Relaxed structures from a DFT study of the Σ33 (118)[1-10] symmetric tilt grain boundary in fcc Cu

They can include metastable forms and reference structures, such as a clean host or a free molecule. Learned potentials proposed many of the starting structures, and made any amorphous part.

One form of the boundary (Cu146), relaxed in r2SCAN:
146
Lattice="2.5284 0 0 0 20.5406 0 0 0 32.1054" pbc="T T T"
Cu 1.264 17.921 0.078
Cu 0 15.872 0.356
Cu 1.264 20.339 0.434
Cu 1.264 2.222 0.63
Cu 1.264 4.657 0.763
Cu 1.264 7.092 0.882
Cu 1.264 9.513 1.049
Cu 1.264 11.936 1.387
Cu 1.264 14.393 1.896
Cu 0 18.929 2.095
Cu 0 0.823 2.369
Cu 1.264 16.831 2.367
Cu 0 3.264 2.538
Cu 0 5.705 2.666
Cu 0 8.131 2.81
Cu 0 10.532 2.999
Cu 0 12.887 3.383
Cu 0 15.327 3.877
Cu 1.264 19.929 4.076
Cu 1.264 1.859 4.293
Cu 1.264 4.329 4.434
Cu 0 17.784 4.401
Cu 1.264 6.794 4.561
Cu 1.264 9.276 4.72
Cu 1.264 13.755 5.34
Cu 0 11.416 5.354
Cu 1.264 16.169 5.872
Cu 0 0.438 6.024
Cu 0 2.952 6.186
Cu 0 5.437 6.308
Cu 0 7.916 6.431
Cu 1.264 18.795 6.401
Cu 1.264 9.989 7.085
Cu 1.264 12.435 7.271
Cu 0 14.584 7.518
Cu 0 17.092 7.75
Cu 1.264 1.6 7.931
Cu 1.264 4.116 8.063
Cu 1.264 6.591 8.177
Cu 0 19.96 8.35
Cu 0 8.669 8.822
Cu 0 11.183 8.928
Cu 1.264 15.657 9.454
Cu 1.264 18.163 9.511
Cu 1.264 13.23 9.581
Cu 0 2.844 9.824
Cu 0 5.314 9.969
Cu 1.264 0.681 10.248
Cu 1.264 7.398 10.576
Cu 1.264 9.962 10.573
Cu 0 19.327 11.204
Cu 0 16.838 11.275
Cu 0 14.393 11.38
Cu 0 11.899 11.47
Cu 1.264 4.133 11.828
Cu 0 1.964 12.097
Cu 0 8.807 12.229
Cu 0 6.264 12.422
Cu 1.264 20.538 12.88
Cu 1.264 18.085 13.035
Cu 1.264 15.641 13.156
Cu 1.264 13.16 13.255
Cu 1.264 10.632 13.396
Cu 0 3.543 13.995
Cu 1.264 7.941 14.054
Cu 1.264 5.558 14.441
Cu 0 1.237 14.55
Cu 0 19.377 14.774
Cu 0 16.954 14.923
Cu 0 14.507 15.032
Cu 0 12.043 15.149
Cu 0 9.592 15.424
Cu 0 7.085 15.985
Cu 1.264 2.62 16.131
Cu 0 4.669 16.409
Cu 1.264 0.202 16.486
Cu 1.264 18.318 16.683
Cu 1.264 15.884 16.816
Cu 1.264 13.448 16.935
Cu 1.264 11.027 17.102
Cu 1.264 8.605 17.44
Cu 1.264 6.148 17.948
Cu 0 1.612 18.148
Cu 1.264 3.71 18.419
Cu 0 19.718 18.422
Cu 0 17.277 18.591
Cu 0 14.835 18.719
Cu 0 12.409 18.863
Cu 0 10.009 19.052
Cu 0 7.653 19.436
Cu 0 5.213 19.929
Cu 1.264 0.612 20.129
Cu 1.264 18.681 20.345
Cu 0 2.756 20.454
Cu 1.264 16.212 20.487
Cu 1.264 13.747 20.614
Cu 1.264 11.264 20.773
Cu 1.264 6.786 21.393
Cu 0 9.124 21.407
Cu 1.264 4.372 21.925
Cu 0 20.102 22.077
Cu 0 17.589 22.239
Cu 0 15.103 22.361
Cu 1.264 1.745 22.454
Cu 0 12.625 22.484
Cu 1.264 10.552 23.137
Cu 1.264 8.106 23.324
Cu 0 5.956 23.57
Cu 0 3.449 23.802
Cu 1.264 18.941 23.984
Cu 1.264 16.425 24.115
Cu 1.264 13.95 24.23
Cu 0 0.58 24.403
Cu 0 11.872 24.875
Cu 0 9.358 24.981
Cu 1.264 4.884 25.506
Cu 1.264 2.377 25.563
Cu 1.264 7.311 25.634
Cu 0 17.697 25.877
Cu 0 15.226 26.022
Cu 1.264 19.859 26.301
Cu 1.264 10.579 26.626
Cu 1.264 13.143 26.629
Cu 0 1.214 27.256
Cu 0 3.703 27.328
Cu 0 6.147 27.433
Cu 0 8.641 27.522
Cu 1.264 16.408 27.88
Cu 0 18.577 28.15
Cu 0 11.734 28.281
Cu 0 14.277 28.475
Cu 1.264 0.003 28.933
Cu 1.264 2.455 29.088
Cu 1.264 4.9 29.209
Cu 1.264 7.381 29.308
Cu 1.264 9.908 29.449
Cu 0 16.997 30.048
Cu 1.264 12.599 30.107
Cu 1.264 14.983 30.494
Cu 0 19.304 30.603
Cu 0 1.164 30.827
Cu 0 3.586 30.975
Cu 0 6.034 31.085
Cu 0 8.497 31.202
Cu 0 10.949 31.477
Cu 0 13.456 32.037

One form of the boundary (Cu158), relaxed in r2SCAN:
158
Lattice="2.5284 0 0 0 20.5406 0 0 0 34.9933" pbc="T T T"
Cu 1.896 15.196 0.145
Cu 0.632 6.021 0.352
Cu 1.896 17.678 0.386
Cu 1.896 20.128 0.736
Cu 0.632 8.64 1.107
Cu 1.896 1.993 1.225
Cu 0.632 11.152 1.524
Cu 1.896 4.421 1.794
Cu 0.632 13.705 1.8
Cu 0.632 16.222 2.048
Cu 1.896 6.867 2.308
Cu 0.632 18.653 2.321
Cu 0.632 0.445 2.759
Cu 1.896 9.633 3.162
Cu 0.632 2.833 3.256
Cu 1.896 12.222 3.422
Cu 1.896 14.811 3.665
Cu 0.632 5.268 3.861
Cu 1.896 17.342 3.982
Cu 0.632 7.72 4.204
Cu 0.632 19.412 4.741
Cu 1.896 1.192 4.763
Cu 0.632 10.823 5.103
Cu 1.896 3.588 5.265
Cu 0.632 13.407 5.262
Cu 0.632 15.934 5.559
Cu 1.896 6.228 5.889
Cu 1.896 8.806 5.939
Cu 1.896 17.87 6.495
Cu 1.896 20.343 6.701
Cu 0.632 1.955 6.941
Cu 1.896 12.143 6.95
Cu 0.632 4.446 7.142
Cu 1.896 14.607 7.157
Cu 0.632 10.069 7.591
Cu 0.632 7.527 7.729
Cu 0.632 16.453 8.285
Cu 0.632 19.055 8.356
Cu 1.896 5.658 8.784
Cu 1.896 3.068 8.86
Cu 1.896 0.591 9.044
Cu 0.632 13.563 8.974
Cu 1.896 11.403 9.235
Cu 1.896 8.959 9.469
Cu 1.896 17.849 10.016
Cu 1.896 15.352 10.283
Cu 0.632 7.008 10.355
Cu 0.632 4.427 10.564
Cu 0.632 1.895 10.775
Cu 0.632 19.839 10.974
Cu 1.896 12.904 11.081
Cu 0.632 10.526 11.18
Cu 1.896 8.439 11.925
Cu 0.632 16.985 11.881
Cu 1.896 5.878 12.19
Cu 1.896 3.34 12.436
Cu 0.632 14.583 12.422
Cu 1.896 0.778 12.668
Cu 0.632 12.153 13.068
Cu 1.896 18.806 13.054
Cu 0.632 9.794 13.556
Cu 0.632 7.334 13.818
Cu 1.896 16.212 13.862
Cu 0.632 4.833 14.073
Cu 0.632 2.306 14.323
Cu 1.896 13.746 14.496
Cu 0.632 20.349 14.653
Cu 1.896 11.299 15.084
Cu 0.632 17.893 15.158
Cu 1.896 8.816 15.474
Cu 1.896 6.335 15.732
Cu 0.632 15.375 15.859
Cu 1.896 3.836 15.971
Cu 1.896 1.346 16.261
Cu 0.632 12.849 16.558
Cu 1.896 19.432 16.677
Cu 0.632 10.354 17.056
Cu 1.896 16.997 17.234
Cu 0.632 7.851 17.397
Cu 0.632 5.345 17.641
Cu 1.896 14.52 17.849
Cu 0.632 2.863 17.882
Cu 0.632 0.413 18.233
Cu 1.896 11.901 18.604
Cu 0.632 18.548 18.721
Cu 1.896 9.389 19.021
Cu 1.896 6.836 19.297
Cu 0.632 16.119 19.29
Cu 1.896 4.318 19.545
Cu 1.896 1.888 19.818
Cu 0.632 13.673 19.805
Cu 1.896 20.095 20.256
Cu 0.632 10.907 20.659
Cu 1.896 17.707 20.753
Cu 0.632 8.319 20.919
Cu 0.632 5.73 21.162
Cu 1.896 15.273 21.358
Cu 0.632 3.199 21.479
Cu 1.896 12.821 21.701
Cu 1.896 1.128 22.238
Cu 0.632 19.349 22.259
Cu 1.896 9.718 22.599
Cu 1.896 7.134 22.758
Cu 0.632 16.952 22.762
Cu 1.896 4.607 23.055
Cu 0.632 11.734 23.436
Cu 0.632 14.312 23.385
Cu 0.632 2.671 23.992
Cu 0.632 0.197 24.198
Cu 0.632 8.398 24.447
Cu 1.896 18.585 24.437
Cu 1.896 16.095 24.638
Cu 0.632 5.934 24.654
Cu 1.896 10.472 25.088
Cu 1.896 13.014 25.225
Cu 1.896 4.087 25.782
Cu 1.896 1.485 25.852
Cu 0.632 14.882 26.28
Cu 0.632 17.473 26.356
Cu 1.896 6.977 26.47
Cu 0.632 19.949 26.541
Cu 0.632 9.138 26.732
Cu 0.632 11.582 26.966
Cu 0.632 2.691 27.512
Cu 0.632 5.188 27.779
Cu 1.896 13.532 27.852
Cu 1.896 16.114 28.06
Cu 1.896 18.645 28.272
Cu 1.896 0.702 28.471
Cu 0.632 7.636 28.577
Cu 1.896 10.015 28.676
Cu 1.896 3.556 29.378
Cu 0.632 12.101 29.421
Cu 0.632 14.662 29.686
Cu 1.896 5.957 29.919
Cu 0.632 17.201 29.933
Cu 0.632 19.762 30.165
Cu 0.632 1.735 30.551
Cu 1.896 8.387 30.565
Cu 1.896 10.747 31.052
Cu 1.896 13.207 31.314
Cu 0.632 4.328 31.358
Cu 1.896 15.707 31.57
Cu 1.896 18.234 31.82
Cu 0.632 6.794 31.993
Cu 1.896 0.191 32.15
Cu 0.632 9.242 32.581
Cu 1.896 2.647 32.655
Cu 0.632 11.725 32.971
Cu 0.632 14.206 33.228
Cu 1.896 5.165 33.356
Cu 0.632 16.704 33.467
Cu 0.632 19.195 33.758
Cu 1.896 7.692 34.054
Cu 0.632 1.109 34.174
Cu 1.896 10.187 34.553
Cu 0.632 3.543 34.731
Cu 1.896 12.69 34.893

One form of the boundary (Cu158), relaxed in r2SCAN:
158
Lattice="2.5284 0 0 0 20.5406 0 0 0 34.9461" pbc="T T T"
Cu 1.896 15.67 0.067
Cu 1.896 18.173 0.332
Cu 0.632 6.765 0.5
Cu 1.896 0.121 0.678
Cu 0.632 9.213 1.045
Cu 1.896 2.592 1.17
Cu 0.632 11.681 1.453
Cu 0.632 14.165 1.747
Cu 1.896 5.135 1.863
Cu 0.632 16.646 1.98
Cu 0.632 19.13 2.274
Cu 1.896 7.678 2.557
Cu 0.632 1.057 2.681
Cu 1.896 10.149 3.048
Cu 0.632 3.505 3.227
Cu 1.896 12.638 3.394
Cu 1.896 15.141 3.659
Cu 0.632 5.994 3.836
Cu 1.896 17.613 3.893
Cu 1.896 20.079 4.225
Cu 0.632 8.62 4.63
Cu 1.896 1.952 4.708
Cu 0.632 11.114 5.037
Cu 1.896 4.386 5.276
Cu 0.632 13.647 5.305
Cu 0.632 16.153 5.572
Cu 1.896 6.821 5.787
Cu 0.632 18.61 5.8
Cu 0.632 0.404 6.237
Cu 0.632 2.796 6.73
Cu 1.896 9.629 6.713
Cu 1.896 12.191 6.957
Cu 1.896 14.719 7.2
Cu 0.632 5.228 7.353
Cu 1.896 17.317 7.449
Cu 0.632 7.67 7.673
Cu 1.896 1.158 8.233
Cu 0.632 19.378 8.219
Cu 1.896 3.546 8.736
Cu 0.632 10.855 8.679
Cu 0.632 13.329 8.876
Cu 0.632 15.929 8.994
Cu 1.896 6.214 9.391
Cu 1.896 8.786 9.381
Cu 1.896 17.84 9.977
Cu 1.896 20.321 10.169
Cu 0.632 1.924 10.418
Cu 0.632 4.407 10.6
Cu 1.896 14.678 10.6
Cu 1.896 12.195 10.782
Cu 0.632 10.051 11.031
Cu 0.632 7.57 11.223
Cu 0.632 16.485 11.809
Cu 0.632 19.056 11.819
Cu 1.896 5.658 12.206
Cu 1.896 3.058 12.324
Cu 1.896 0.585 12.521
Cu 0.632 13.816 12.464
Cu 1.896 9.108 12.981
Cu 0.632 11.429 12.967
Cu 1.896 17.94 13.527
Cu 0.632 7.047 13.751
Cu 1.896 15.498 13.847
Cu 0.632 4.448 14
Cu 0.632 1.921 14.243
Cu 1.896 13.066 14.47
Cu 0.632 19.9 14.486
Cu 1.896 10.675 14.963
Cu 1.896 8.34 15.4
Cu 0.632 17.092 15.412
Cu 1.896 5.883 15.628
Cu 1.896 3.377 15.895
Cu 0.632 14.656 15.924
Cu 1.896 0.844 16.163
Cu 0.632 12.223 16.491
Cu 1.896 18.89 16.57
Cu 0.632 9.809 16.975
Cu 0.632 7.342 17.306
Cu 1.896 16.264 17.364
Cu 0.632 4.871 17.54
Cu 0.632 2.368 17.805
Cu 1.896 13.775 17.973
Cu 0.632 20.419 18.151
Cu 1.896 11.328 18.519
Cu 0.632 17.948 18.643
Cu 1.896 8.86 18.926
Cu 1.896 6.376 19.22
Cu 0.632 15.405 19.336
Cu 1.896 3.894 19.453
Cu 1.896 1.411 19.747
Cu 0.632 12.862 20.03
Cu 1.896 19.483 20.154
Cu 0.632 10.391 20.522
Cu 1.896 17.036 20.7
Cu 0.632 7.903 20.867
Cu 0.632 5.4 21.132
Cu 1.896 14.547 21.309
Cu 0.632 2.928 21.366
Cu 0.632 0.462 21.698
Cu 1.896 11.921 22.103
Cu 0.632 18.588 22.181
Cu 1.896 9.427 22.51
Cu 0.632 16.155 22.749
Cu 1.896 6.893 22.778
Cu 1.896 4.387 23.045
Cu 1.896 1.931 23.273
Cu 0.632 13.719 23.26
Cu 1.896 20.136 23.71
Cu 0.632 10.911 24.187
Cu 1.896 17.745 24.203
Cu 0.632 8.35 24.43
Cu 0.632 5.822 24.673
Cu 1.896 15.312 24.826
Cu 0.632 3.223 24.922
Cu 1.896 12.871 25.146
Cu 1.896 1.163 25.692
Cu 0.632 19.382 25.706
Cu 1.896 9.685 26.152
Cu 0.632 16.995 26.209
Cu 1.896 7.212 26.349
Cu 1.896 4.612 26.467
Cu 0.632 11.755 26.854
Cu 0.632 14.326 26.864
Cu 0.632 2.701 27.45
Cu 0.632 0.22 27.642
Cu 1.896 18.616 27.891
Cu 0.632 5.863 28.073
Cu 1.896 16.133 28.073
Cu 0.632 8.346 28.255
Cu 1.896 10.49 28.504
Cu 1.896 12.971 28.696
Cu 1.896 1.484 29.292
Cu 1.896 4.056 29.282
Cu 0.632 14.882 29.679
Cu 0.632 17.482 29.797
Cu 1.896 6.724 29.937
Cu 0.632 19.956 29.994
Cu 1.896 9.112 30.44
Cu 0.632 11.433 30.454
Cu 0.632 2.6 31
Cu 1.896 13.494 31.224
Cu 0.632 5.042 31.32
Cu 1.896 16.092 31.473
Cu 1.896 18.62 31.716
Cu 0.632 7.475 31.943
Cu 1.896 0.641 31.959
Cu 0.632 9.866 32.436
Cu 1.896 3.449 32.885
Cu 0.632 12.201 32.873
Cu 0.632 14.657 33.101
Cu 1.896 5.884 33.397
Cu 0.632 17.164 33.368
Cu 0.632 19.697 33.636
Cu 0.632 1.65 34.043
Cu 1.896 8.318 33.965
Cu 1.896 10.732 34.448
Cu 0.632 4.277 34.837
Cu 1.896 13.198 34.779

One form of the boundary (Cu154), relaxed in r2SCAN:
154
Lattice="2.5284 0 0 0 20.5406 0 0 0 34.1744" pbc="T T T"
Cu 1.896 15.405 0.074
Cu 1.896 17.934 0.299
Cu 0.632 6.383 0.447
Cu 1.896 20.43 0.652
Cu 0.632 8.825 1.026
Cu 1.896 2.319 1.188
Cu 0.632 11.336 1.437
Cu 0.632 13.91 1.711
Cu 1.896 4.735 1.787
Cu 0.632 16.452 1.944
Cu 0.632 18.914 2.206
Cu 1.896 7.273 2.569
Cu 0.632 0.733 2.665
Cu 1.896 9.779 3.02
Cu 0.632 3.129 3.281
Cu 1.896 12.396 3.299
Cu 1.896 15.001 3.55
Cu 0.632 5.519 3.815
Cu 1.896 17.542 3.846
Cu 0.632 19.637 4.579
Cu 1.896 1.448 4.671
Cu 0.632 8.263 4.665
Cu 0.632 10.904 4.886
Cu 0.632 13.541 5.116
Cu 1.896 3.875 5.41
Cu 0.632 16.08 5.425
Cu 1.896 6.337 5.73
Cu 1.896 18.045 6.288
Cu 1.896 20.486 6.541
Cu 1.896 9.543 6.573
Cu 1.896 12.139 6.701
Cu 0.632 2.12 6.781
Cu 1.896 14.68 6.994
Cu 0.632 4.899 7.438
Cu 0.632 7.527 7.405
Cu 0.632 16.573 8.014
Cu 0.632 19.107 8.184
Cu 0.632 10.904 8.402
Cu 1.896 3.091 8.645
Cu 0.632 13.362 8.591
Cu 1.896 0.634 8.833
Cu 1.896 8.837 9.051
Cu 1.896 6.302 9.222
Cu 1.896 15.169 9.798
Cu 1.896 17.798 9.83
Cu 0.632 4.409 10.241
Cu 0.632 1.869 10.535
Cu 1.896 12.39 10.455
Cu 0.632 10.216 10.695
Cu 0.632 19.814 10.663
Cu 0.632 7.774 10.948
Cu 0.632 16.608 11.506
Cu 1.896 5.81 11.81
Cu 0.632 14.145 11.825
Cu 1.896 3.271 12.12
Cu 1.896 0.634 12.349
Cu 0.632 11.719 12.564
Cu 1.896 18.533 12.571
Cu 1.896 9.366 12.656
Cu 0.632 7.272 13.39
Cu 1.896 15.789 13.421
Cu 0.632 4.731 13.686
Cu 0.632 2.126 13.937
Cu 1.896 13.399 13.955
Cu 0.632 20.049 14.216
Cu 1.896 11.003 14.571
Cu 0.632 17.543 14.667
Cu 1.896 8.644 15.029
Cu 1.896 6.182 15.292
Cu 0.632 15.006 15.449
Cu 1.896 3.64 15.524
Cu 1.896 1.065 15.799
Cu 0.632 12.59 16.048
Cu 1.896 19.095 16.21
Cu 0.632 10.16 16.584
Cu 1.896 16.653 16.789
Cu 0.632 7.663 16.937
Cu 0.632 5.135 17.162
Cu 0.632 2.607 17.386
Cu 1.896 14.157 17.534
Cu 0.632 0.111 17.739
Cu 1.896 11.716 18.113
Cu 0.632 18.221 18.275
Cu 1.896 9.205 18.524
Cu 1.896 6.63 18.799
Cu 0.632 15.805 18.874
Cu 1.896 4.088 19.031
Cu 1.896 1.626 19.294
Cu 0.632 13.267 19.656
Cu 1.896 19.808 19.752
Cu 0.632 10.762 20.107
Cu 0.632 8.144 20.386
Cu 1.896 17.411 20.368
Cu 0.632 5.539 20.637
Cu 0.632 2.999 20.933
Cu 1.896 15.021 20.902
Cu 1.896 0.904 21.667
Cu 1.896 12.278 21.752
Cu 0.632 19.092 21.759
Cu 1.896 9.637 21.974
Cu 1.896 7 22.203
Cu 1.896 4.46 22.513
Cu 0.632 16.666 22.498
Cu 0.632 14.203 22.817
Cu 0.632 2.496 23.375
Cu 0.632 0.054 23.628
Cu 0.632 10.997 23.66
Cu 0.632 8.401 23.788
Cu 1.896 18.421 23.868
Cu 0.632 5.861 24.082
Cu 1.896 13.013 24.493
Cu 1.896 15.642 24.525
Cu 1.896 3.968 25.101
Cu 1.896 1.433 25.272
Cu 1.896 9.637 25.49
Cu 1.896 7.179 25.678
Cu 0.632 17.449 25.732
Cu 0.632 19.907 25.921
Cu 0.632 11.704 26.139
Cu 0.632 14.238 26.309
Cu 0.632 2.743 26.918
Cu 0.632 5.371 26.885
Cu 1.896 16.131 27.329
Cu 0.632 8.15 27.542
Cu 1.896 18.671 27.622
Cu 1.896 0.727 27.75
Cu 1.896 10.324 27.782
Cu 1.896 12.766 28.035
Cu 1.896 3.933 28.593
Cu 1.896 6.395 28.913
Cu 0.632 14.73 28.898
Cu 0.632 17.27 29.207
Cu 0.632 19.907 29.437
Cu 0.632 2.007 29.658
Cu 1.896 8.822 29.652
Cu 0.632 11.174 29.744
Cu 0.632 4.751 30.508
Cu 1.896 13.269 30.477
Cu 1.896 15.81 30.773
Cu 0.632 7.141 31.042
Cu 1.896 18.414 31.024
Cu 1.896 0.491 31.303
Cu 0.632 9.537 31.658
Cu 1.896 2.997 31.754
Cu 0.632 11.897 32.117
Cu 0.632 14.358 32.379
Cu 1.896 5.535 32.536
Cu 0.632 16.901 32.612
Cu 0.632 19.475 32.886
Cu 1.896 7.951 33.135
Cu 0.632 1.445 33.297
Cu 1.896 10.381 33.671
Cu 0.632 3.887 33.876
Cu 1.896 12.877 34.024

One form of the boundary (Cu146), relaxed in r2SCAN:
146
Lattice="2.5284 0 0 0 20.5406 0 0 0 32.2919" pbc="T T T"
Cu 0 13.983 0.063
Cu 1.264 0.269 0.241
Cu 1.264 2.857 0.417
Cu 1.264 5.4 0.563
Cu 1.264 7.889 0.744
Cu 0 16.338 0.921
Cu 1.264 10.335 1.009
Cu 0 18.87 1.295
Cu 0 12.321 1.813
Cu 0 1.464 2.135
Cu 1.264 14.5 2.217
Cu 0 4.039 2.266
Cu 0 6.567 2.428
Cu 0 9.039 2.661
Cu 1.264 17.357 2.9
Cu 1.264 19.994 2.993
Cu 1.264 10.994 3.544
Cu 1.264 2.721 3.976
Cu 1.264 5.282 4.108
Cu 0 13.082 4.13
Cu 0 15.553 4.073
Cu 1.264 7.776 4.325
Cu 0 0.653 4.677
Cu 0 18.628 4.719
Cu 0 9.706 5.289
Cu 0 4.016 5.782
Cu 1.264 16.766 5.78
Cu 1.264 14.259 5.923
Cu 0 6.541 6.002
Cu 1.264 11.748 5.993
Cu 1.264 1.894 6.365
Cu 1.264 19.94 6.496
Cu 1.264 8.461 7.032
Cu 0 18.035 7.454
Cu 0 15.541 7.641
Cu 1.264 5.301 7.677
Cu 0 13.01 7.777
Cu 0 10.453 7.89
Cu 0 3.168 8.029
Cu 0 0.749 8.251
Cu 0 7.222 8.755
Cu 1.264 19.349 9.117
Cu 1.264 16.885 9.341
Cu 1.264 14.377 9.496
Cu 1.264 11.814 9.638
Cu 0 4.771 9.76
Cu 1.264 9.189 9.844
Cu 1.264 2.265 9.941
Cu 0 0.217 10.738
Cu 1.264 6.604 10.816
Cu 0 18.29 11.036
Cu 0 15.803 11.218
Cu 0 13.284 11.358
Cu 0 10.759 11.542
Cu 1.264 3.969 11.661
Cu 0 8.319 12.015
Cu 1.264 1.596 12.351
Cu 1.264 19.726 12.721
Cu 0 5.724 12.804
Cu 1.264 17.262 12.948
Cu 1.264 14.765 13.099
Cu 1.264 12.276 13.261
Cu 0 3.251 13.632
Cu 1.264 9.831 13.551
Cu 1.264 7.366 14.079
Cu 0 0.707 14.38
Cu 0 18.758 14.678
Cu 0 16.235 14.84
Cu 1.264 4.934 14.896
Cu 0 13.736 14.99
Cu 0 11.286 15.204
Cu 0 8.878 15.528
Cu 1.264 2.519 15.585
Cu 0 6.558 16.209
Cu 1.264 20.271 16.387
Cu 1.264 17.683 16.563
Cu 1.264 15.14 16.709
Cu 1.264 12.652 16.89
Cu 0 4.203 17.067
Cu 1.264 10.206 17.154
Cu 0 1.671 17.441
Cu 0 8.22 17.959
Cu 0 19.077 18.281
Cu 1.264 6.04 18.363
Cu 0 16.502 18.412
Cu 0 13.974 18.574
Cu 0 11.502 18.807
Cu 1.264 3.184 19.046
Cu 1.264 0.547 19.139
Cu 1.264 9.546 19.69
Cu 1.264 17.819 20.122
Cu 0 4.988 20.219
Cu 0 7.458 20.276
Cu 1.264 15.259 20.254
Cu 1.264 12.765 20.471
Cu 0 19.888 20.823
Cu 0 1.913 20.865
Cu 0 10.835 21.435
Cu 1.264 3.775 21.926
Cu 0 16.525 21.928
Cu 1.264 6.282 22.069
Cu 1.264 8.792 22.139
Cu 0 14 22.148
Cu 1.264 18.647 22.511
Cu 1.264 0.6 22.642
Cu 1.264 12.079 23.178
Cu 0 2.505 23.6
Cu 0 5 23.787
Cu 1.264 15.24 23.822
Cu 0 7.53 23.923
Cu 0 10.088 24.036
Cu 0 17.372 24.175
Cu 0 19.792 24.397
Cu 0 13.319 24.901
Cu 1.264 1.192 25.263
Cu 1.264 3.656 25.487
Cu 1.264 6.164 25.642
Cu 1.264 8.727 25.784
Cu 0 15.77 25.906
Cu 1.264 11.352 25.99
Cu 1.264 18.276 26.087
Cu 0 20.324 26.884
Cu 1.264 13.936 26.962
Cu 0 2.251 27.182
Cu 0 4.738 27.364
Cu 0 7.256 27.504
Cu 0 9.781 27.688
Cu 1.264 16.572 27.807
Cu 0 12.222 28.161
Cu 1.264 18.945 28.497
Cu 1.264 0.814 28.867
Cu 0 14.817 28.95
Cu 1.264 3.279 29.094
Cu 1.264 5.775 29.245
Cu 1.264 8.265 29.407
Cu 1.264 10.709 29.697
Cu 0 17.29 29.778
Cu 1.264 13.175 30.225
Cu 0 19.834 30.526
Cu 0 1.783 30.824
Cu 0 4.305 30.986
Cu 1.264 15.606 31.042
Cu 0 6.805 31.136
Cu 0 9.254 31.35
Cu 0 11.663 31.674
Cu 1.264 18.022 31.731
